Relaxed structures: Au(111) on LiF(001) (rock salt structure)

The metal film is strained to fit the substrate, and the learned potential PET-MAD placed it. DFT then relaxed the substrate's upper half and the film's two nearest planes, with the rest of the film rigid.

The substrate's slab alone (55 F and 55 Li atoms), relaxed in r2SCAN+rVV10:
110
Lattice="2.8095 8.4285 0 -8.4285 5.619 0 0 0 29.5525" pbc="T T F"
F -1.405 1.407 5.5
F -4.215 4.216 5.5
F -1.405 4.216 5.5
F 1.404 4.216 5.5
F -7.024 7.026 5.5
F -4.215 7.026 5.5
F -1.405 7.026 5.5
F 1.404 7.026 5.5
F -4.215 9.835 5.5
F -1.405 9.835 5.5
F -4.215 12.645 5.5
Li 0 0.003 5.559
Li -2.809 2.812 5.559
Li 0 2.812 5.559
Li -5.619 5.622 5.559
Li -2.809 5.622 5.559
Li 0 5.622 5.559
Li -5.619 8.431 5.559
Li -2.809 8.431 5.559
Li 0 8.431 5.559
Li -5.619 11.241 5.559
Li -2.809 11.241 5.559
F 0 0.002 7.512
Li -1.404 1.407 7.5
F -2.809 2.812 7.512
F 0 2.812 7.512
Li -4.214 4.216 7.5
Li -1.404 4.216 7.5
Li 1.405 4.216 7.5
F -5.619 5.621 7.512
F -2.809 5.621 7.512
F 0 5.621 7.512
Li -7.023 7.026 7.5
Li -4.214 7.026 7.5
Li -1.404 7.026 7.5
Li 1.405 7.026 7.5
F -5.619 8.431 7.512
F -2.809 8.431 7.512
F 0 8.431 7.512
Li -4.214 9.835 7.5
Li -1.404 9.835 7.5
F -5.619 11.24 7.512
F -2.809 11.24 7.512
Li -4.214 12.645 7.5
Li 0 0 9.497
F -1.405 1.405 9.497
Li -2.809 2.809 9.497
Li 0 2.81 9.497
F -4.214 4.214 9.497
F -1.405 4.214 9.497
F 1.405 4.214 9.497
Li -5.619 5.619 9.497
Li -2.81 5.619 9.497
Li 0 5.619 9.497
F -7.024 7.024 9.497
F -4.214 7.024 9.497
F -1.405 7.024 9.497
F 1.405 7.024 9.497
Li -5.619 8.428 9.497
Li -2.81 8.428 9.497
Li 0 8.428 9.497
F -4.214 9.833 9.497
F -1.405 9.833 9.497
Li -5.619 11.238 9.497
Li -2.809 11.238 9.497
F -4.214 12.643 9.497
Li -1.407 1.402 11.489
F -2.812 2.807 11.477
F -0.003 2.807 11.477
Li -4.217 4.211 11.489
Li -1.407 4.211 11.489
Li 1.402 4.211 11.489
F -5.622 5.616 11.477
F -2.812 5.616 11.477
F -0.003 5.616 11.477
Li -7.027 7.021 11.489
Li -4.217 7.021 11.489
Li -1.408 7.021 11.489
Li 1.402 7.021 11.489
F -5.622 8.426 11.477
F -2.812 8.426 11.477
F -0.003 8.426 11.477
F 2.807 8.426 11.477
Li -4.217 9.83 11.489
Li -1.407 9.83 11.489
F -5.622 11.235 11.477
F -2.812 11.235 11.477
Li -4.217 12.64 11.489
Li -2.814 2.808 13.426
Li -0.004 2.808 13.426
Li -5.623 5.617 13.426
Li -2.814 5.617 13.426
Li -0.004 5.617 13.426
Li -5.623 8.427 13.426
Li -2.814 8.427 13.426
Li -0.004 8.427 13.426
Li 2.805 8.427 13.426
Li -5.623 11.236 13.426
Li -2.814 11.236 13.426
F -1.407 1.398 13.485
F -4.216 4.208 13.485
F -1.407 4.208 13.485
F 1.403 4.208 13.485
F -7.026 7.017 13.485
F -4.216 7.017 13.485
F -1.407 7.017 13.485
F 1.403 7.017 13.485
F -4.216 9.827 13.485
F -1.407 9.827 13.485
F -4.216 12.636 13.485

The strained film alone (48 Au atoms), relaxed in r2SCAN+rVV10:
48
Lattice="2.8095 8.4285 0 -8.4285 5.619 0 0 0 29.5525" pbc="T T F"
Au -1.346 2.55 15.744
Au -3.219 4.657 15.744
Au -0.41 5.36 15.744
Au -7.902 6.062 15.744
Au -5.092 6.765 15.744
Au -2.283 7.467 15.744
Au 0.527 8.169 15.744
Au -6.965 8.872 15.744
Au -4.156 9.574 15.744
Au -1.346 10.277 15.744
Au -6.029 11.681 15.744
Au -3.219 12.384 15.744
Au 0.25 2.102 18.149
Au -4.433 3.507 18.149
Au -1.623 4.209 18.149
Au 1.186 4.911 18.149
Au -6.306 5.614 18.149
Au -3.496 6.316 18.149
Au -0.687 7.018 18.149
Au 2.123 7.721 18.149
Au -5.369 8.423 18.149
Au -2.56 9.126 18.149
Au 0.25 9.828 18.149
Au -4.433 11.233 18.149
Au -0.968 0.937 20.505
Au -2.841 3.044 20.505
Au -0.031 3.747 20.505
Au -4.714 5.151 20.505
Au -1.905 5.854 20.505
Au 0.905 6.556 20.505
Au -6.587 7.258 20.505
Au -3.777 7.961 20.505
Au -0.968 8.663 20.505
Au -5.651 10.068 20.505
Au -2.841 10.77 20.505
Au -4.714 12.877 20.505
Au -1.28 2.576 22.872
Au -5.963 3.981 22.872
Au -3.153 4.683 22.872
Au -0.344 5.385 22.872
Au -7.836 6.088 22.872
Au -5.026 6.79 22.872
Au -2.217 7.493 22.872
Au 0.593 8.195 22.872
Au -6.899 8.897 22.872
Au -4.09 9.6 22.872
Au -1.28 10.302 22.872
Au -5.963 11.707 22.872
